Relaxed structures: Pnma GeSe(100) on I-42d SiO2(110)

6 cells of GeSe(100) on 4 of SiO2(110), with [010] along [001]; the film is strained by +0.8% and −3.6% in the plane and +0.7% along its normal. The learned potential PET-MAD placed the film on the substrate, for up to three pairs of terminations. DFT then relaxed up to 6 Å on each side of the interface, with the rest of the substrate held and the rest of the film rigid, and the same atoms of each slab alone.

The interface (60 Ge, 88 O, 60 Se and 44 Si atoms), relaxed in r2SCAN+rVV10:
252
Lattice="-5.2997 5.0174 0 -9.5004 -10.0349 0 0 0 60.48" pbc="T T F"
O -8.774 -7.956 7.508
O -9.049 -2.939 7.508
O -4.024 -2.938 7.508
O -4.299 2.079 7.508
Si -7.595 -7.558 8.363
Si -7.87 -2.54 8.363
Si -2.845 -2.54 8.363
Si -3.119 2.477 8.363
O -12.03 -6.091 8.642
O -7.005 -6.091 8.642
O -7.28 -1.074 8.642
O -2.255 -1.074 8.642
O -12.066 -3.53 9.33
O -7.041 -3.53 9.33
O -7.316 1.488 9.33
O -2.291 1.488 9.33
Si -12.271 -5.047 9.853
Si -7.246 -5.047 9.853
Si -7.521 -0.03 9.853
Si -2.496 -0.03 9.853
O -13.775 -5.293 10.384
O -8.75 -5.293 10.384
O -9.025 -0.275 10.384
O -4 -0.275 10.384
O -11.261 -5.298 11.08
O -6.236 -5.299 11.08
O -6.51 -0.281 11.08
O -1.485 -0.281 11.08
Si -14.788 -5.018 11.606
Si -9.763 -5.018 11.606
Si -10.038 0 11.606
Si -5.013 0 11.606
O -9.312 -8.507 12.094
O -9.587 -3.489 12.094
O -4.562 -3.489 12.094
O -4.837 1.528 12.094
O -9.45 -6.001 12.845
O -9.725 -0.984 12.845
O -4.7 -0.984 12.845
O -4.975 4.034 12.845
Si -9.638 -7.526 13.336
Si -9.912 -2.509 13.336
Si -4.888 -2.509 13.336
Si -5.162 2.509 13.336
O -11.15 -7.797 13.827
O -11.425 -2.779 13.827
O -6.4 -2.779 13.827
O -6.675 2.238 13.827
O -8.638 -7.797 14.572
O -8.913 -2.779 14.572
O -3.888 -2.779 14.572
O -4.162 2.238 14.572
Si -7.125 -7.526 15.063
Si -7.4 -2.509 15.063
Si -2.375 -2.509 15.063
Si -2.65 2.509 15.063
O -11.963 -6.001 15.554
O -6.938 -6.001 15.554
O -7.213 -0.984 15.554
O -2.187 -0.984 15.554
O -12.1 -3.492 16.3
O -7.075 -3.492 16.3
O -7.35 1.525 16.3
O -2.325 1.525 16.3
Si -12.288 -5.017 16.791
Si -7.263 -5.017 16.791
Si -7.537 0 16.791
Si -2.513 0 16.791
O -13.8 -5.288 17.282
O -8.775 -5.288 17.282
O -9.05 -0.271 17.282
O -4.025 -0.271 17.282
O -11.288 -5.288 18.027
O -6.263 -5.288 18.027
O -6.537 -0.271 18.027
O -1.512 -0.271 18.027
Si -9.775 -5.017 18.518
Si -4.75 -5.017 18.518
Si -5.025 0 18.518
Si 0 0 18.518
O -9.313 -8.51 19.009
O -9.588 -3.492 19.009
O -4.563 -3.492 19.009
O -4.837 1.525 19.009
O -9.45 -6.001 19.754
O -9.725 -0.984 19.754
O -4.7 -0.984 19.754
O -4.975 4.034 19.754
Si -9.638 -7.526 20.245
Si -9.912 -2.509 20.245
Si -4.888 -2.509 20.245
Si -5.162 2.509 20.245
O -11.149 -7.843 20.698
O -11.436 -2.807 20.673
O -6.401 -2.739 20.769
O -6.667 2.288 20.805
O -8.631 -7.81 21.489
O -3.886 -2.755 21.485
O -8.916 -2.737 21.496
O -4.173 2.163 21.46
Si -12.395 -2.541 21.938
Si -2.668 2.485 21.906
Si -7.402 -2.505 22.017
Si -2.391 -2.506 22.038
O -12.042 -5.986 22.273
O -6.895 -6.029 22.403
O -7.189 -1.029 22.636
O -2.213 -1.011 22.633
O -11.947 -3.515 23.156
O -7.096 -3.55 23.205
O -2.337 1.555 23.172
O -7.442 1.482 23.25
Si -12.251 -5.05 23.568
Si -7.264 -5.081 23.653
Si -7.515 -0.01 23.847
Si -2.486 0.073 23.792
O -13.8 -5.085 24.034
O -8.779 -5.356 24.119
O -3.952 -0.15 24.415
O -8.97 -0.395 24.451
O -11.277 -5.62 24.724
O -9.567 -7.757 24.758
O -6.268 -5.39 24.886
O -1.398 -0.003 25.004
Si -9.441 -9.331 25.106
Si -9.798 -6.184 25.063
O -6.45 -0.088 25.066
Si -4.826 -4.969 25.497
Si -4.984 0.445 25.51
O -4.849 2.033 25.718
O -4.712 -3.417 25.88
O -9.521 -5.89 26.63
Se -13.563 -4.662 26.999
Ge -10.41 -3.861 27.379
Ge -4.854 2.784 27.447
Se -10.104 -1.05 27.527
Ge -7.963 -6.361 27.636
Se -4.608 -0.401 27.616
Ge -4.978 -3.019 27.7
Se -11.79 -7.64 27.839
Ge -2.133 -0.083 28.083
Se -8.046 -3.906 28.244
Ge -7.681 -0.776 28.205
Se -7.766 1.734 28.264
Ge -13.903 -4.456 29.614
Se -11.381 -4.336 29.779
Se -8.804 -7.036 30.004
Ge -11.346 -6.879 30.193
Se -2.437 -0.34 30.614
Se -8.137 -1.191 30.686
Se -5.049 2.129 30.694
Ge -8 -3.735 30.786
Se -5.503 -3.675 30.775
Ge -7.556 2.124 30.773
Ge -10.552 -0.945 31.476
Ge -4.806 -0.123 31.492
Ge -7.584 -5.914 33.611
Ge -10.234 -3.405 33.611
Ge -4.417 -2.569 33.611
Ge -7.067 -0.06 33.611
Ge -1.25 0.776 33.611
Ge -3.9 3.285 33.611
Se -10.094 -5.918 33.88
Se -12.744 -3.409 33.88
Se -6.927 -2.573 33.88
Se -9.577 -0.064 33.88
Se -3.76 0.772 33.88
Se -6.41 3.28 33.88
Se -10.353 -8.845 36.126
Se -13.003 -6.336 36.126
Se -7.187 -5.5 36.126
Se -9.836 -2.991 36.126
Se -4.02 -2.155 36.126
Se -6.67 0.354 36.126
Ge -10.494 -6.333 36.395
Ge -13.144 -3.825 36.395
Ge -7.327 -2.988 36.395
Ge -9.977 -0.48 36.395
Ge -4.161 0.356 36.395
Ge -6.811 2.865 36.395
Ge -8.427 -6.818 39.104
Ge -11.077 -4.31 39.104
Ge -5.26 -3.473 39.104
Ge -7.91 -0.965 39.104
Ge -2.094 -0.128 39.104
Ge -4.743 2.38 39.104
Se -11.735 -7.649 39.37
Se -14.385 -5.14 39.37
Se -8.568 -4.304 39.37
Se -11.218 -1.795 39.37
Se -5.401 -0.959 39.37
Se -8.051 1.55 39.37
Se -8.827 -7.233 41.616
Se -11.476 -4.724 41.616
Se -5.66 -3.887 41.616
Se -8.31 -1.379 41.616
Se -2.493 -0.543 41.616
Se -5.143 1.966 41.616
Ge -11.336 -7.238 41.883
Ge -13.986 -4.729 41.883
Ge -8.169 -3.893 41.883
Ge -10.819 -1.384 41.883
Ge -5.002 -0.548 41.883
Ge -7.652 1.961 41.883
Ge -7.584 -5.914 44.592
Ge -10.234 -3.405 44.592
Ge -4.417 -2.569 44.592
Ge -7.067 -0.06 44.592
Ge -1.25 0.776 44.592
Ge -3.9 3.285 44.592
Se -10.094 -5.918 44.861
Se -12.744 -3.409 44.861
Se -6.927 -2.573 44.861
Se -9.577 -0.064 44.861
Se -3.76 0.772 44.861
Se -6.41 3.28 44.861
Se -10.353 -8.845 47.107
Se -13.003 -6.336 47.107
Se -7.187 -5.5 47.107
Se -9.836 -2.991 47.107
Se -4.02 -2.155 47.107
Se -6.67 0.354 47.107
Ge -10.494 -6.333 47.376
Ge -13.144 -3.825 47.376
Ge -7.327 -2.988 47.376
Ge -9.977 -0.48 47.376
Ge -4.161 0.356 47.376
Ge -6.811 2.865 47.376
Ge -8.415 -6.81 50.221
Ge -11.065 -4.301 50.221
Ge -5.248 -3.465 50.221
Ge -7.898 -0.956 50.221
Ge -2.081 -0.12 50.221
Ge -4.731 2.389 50.221
Se -11.712 -7.637 50.436
Se -14.362 -5.128 50.436
Se -8.546 -4.292 50.436
Se -11.195 -1.783 50.436
Se -5.379 -0.947 50.436
Se -8.029 1.562 50.436
Se -8.811 -7.229 52.709
Se -11.461 -4.72 52.709
Se -5.644 -3.884 52.709
Se -8.294 -1.376 52.709
Se -2.478 -0.539 52.709
Se -5.127 1.969 52.709
Ge -11.331 -7.234 52.926
Ge -13.98 -4.725 52.926
Ge -8.164 -3.889 52.926
Ge -10.814 -1.38 52.926
Ge -4.997 -0.544 52.926
Ge -7.647 1.965 52.926

The strained slab of Pnma GeSe(100) alone (60 Ge and 60 Se atoms), relaxed in r2SCAN+rVV10:
120
Lattice="-5.2997 5.0174 0 -9.5004 -10.0349 0 0 0 38.4" pbc="T T F"
Ge -8.458 -6.839 6.796
Ge -11.108 -4.33 6.796
Ge -5.291 -3.494 6.796
Ge -7.941 -0.985 6.796
Ge -2.125 -0.149 6.796
Ge -4.774 2.36 6.796
Se -11.759 -7.672 7.007
Se -14.409 -5.163 7.007
Se -8.593 -4.327 7.007
Se -11.243 -1.818 7.007
Se -5.426 -0.982 7.007
Se -8.076 1.527 7.007
Se -8.845 -7.246 9.278
Se -11.495 -4.737 9.278
Se -5.678 -3.901 9.278
Se -8.328 -1.392 9.278
Se -2.511 -0.556 9.278
Se -5.161 1.953 9.278
Ge -11.363 -7.251 9.505
Ge -14.012 -4.742 9.505
Ge -8.196 -3.906 9.505
Ge -10.846 -1.397 9.505
Ge -5.029 -0.561 9.505
Ge -7.679 1.947 9.505
Ge -7.625 -5.936 12.317
Ge -10.274 -3.427 12.317
Ge -4.458 -2.591 12.317
Ge -7.107 -0.082 12.317
Ge -1.291 0.754 12.317
Ge -3.941 3.263 12.317
Se -10.134 -5.94 12.585
Se -12.784 -3.432 12.585
Se -6.967 -2.595 12.585
Se -9.617 -0.087 12.585
Se -3.801 0.75 12.585
Se -6.45 3.258 12.585
Se -10.394 -8.867 14.831
Se -13.044 -6.358 14.831
Se -7.227 -5.522 14.831
Se -9.877 -3.013 14.831
Se -4.06 -2.177 14.831
Se -6.71 0.332 14.831
Ge -10.535 -6.356 15.1
Ge -13.185 -3.847 15.1
Ge -7.368 -3.011 15.1
Ge -10.018 -0.502 15.1
Ge -4.201 0.334 15.1
Ge -6.851 2.843 15.1
Ge -8.468 -6.84 17.809
Ge -11.117 -4.332 17.809
Ge -5.301 -3.495 17.809
Ge -7.951 -0.987 17.809
Ge -2.134 -0.151 17.809
Ge -4.784 2.358 17.809
Se -11.775 -7.671 18.075
Se -14.425 -5.162 18.075
Se -8.608 -4.326 18.075
Se -11.258 -1.817 18.075
Se -5.442 -0.981 18.075
Se -8.091 1.528 18.075
Se -8.867 -7.255 20.321
Se -11.517 -4.746 20.321
Se -5.7 -3.91 20.321
Se -8.35 -1.401 20.321
Se -2.534 -0.565 20.321
Se -5.184 1.944 20.321
Ge -11.377 -7.26 20.588
Ge -14.026 -4.751 20.588
Ge -8.21 -3.915 20.588
Ge -10.86 -1.406 20.588
Ge -5.043 -0.57 20.588
Ge -7.693 1.939 20.588
Ge -7.625 -5.936 23.297
Ge -10.274 -3.427 23.297
Ge -4.458 -2.591 23.297
Ge -7.107 -0.082 23.297
Ge -1.291 0.754 23.297
Ge -3.941 3.263 23.297
Se -10.134 -5.94 23.566
Se -12.784 -3.432 23.566
Se -6.967 -2.595 23.566
Se -9.617 -0.087 23.566
Se -3.801 0.75 23.566
Se -6.45 3.258 23.566
Se -10.394 -8.867 25.812
Se -13.044 -6.358 25.812
Se -7.227 -5.522 25.812
Se -9.877 -3.013 25.812
Se -4.06 -2.177 25.812
Se -6.71 0.332 25.812
Ge -10.535 -6.356 26.081
Ge -13.185 -3.847 26.081
Ge -7.368 -3.011 26.081
Ge -10.018 -0.502 26.081
Ge -4.201 0.334 26.081
Ge -6.851 2.843 26.081
Ge -8.456 -6.832 28.926
Ge -11.105 -4.323 28.926
Ge -5.289 -3.487 28.926
Ge -7.939 -0.978 28.926
Ge -2.122 -0.142 28.926
Ge -4.772 2.367 28.926
Se -11.753 -7.659 29.141
Se -14.403 -5.15 29.141
Se -8.586 -4.314 29.141
Se -11.236 -1.806 29.141
Se -5.419 -0.969 29.141
Se -8.069 1.539 29.141
Se -8.852 -7.251 31.414
Se -11.502 -4.743 31.414
Se -5.685 -3.906 31.414
Se -8.335 -1.398 31.414
Se -2.518 -0.561 31.414
Se -5.168 1.947 31.414
Ge -11.371 -7.256 31.631
Ge -14.021 -4.747 31.631
Ge -8.204 -3.911 31.631
Ge -10.854 -1.402 31.631
Ge -5.037 -0.566 31.631
Ge -7.687 1.943 31.631
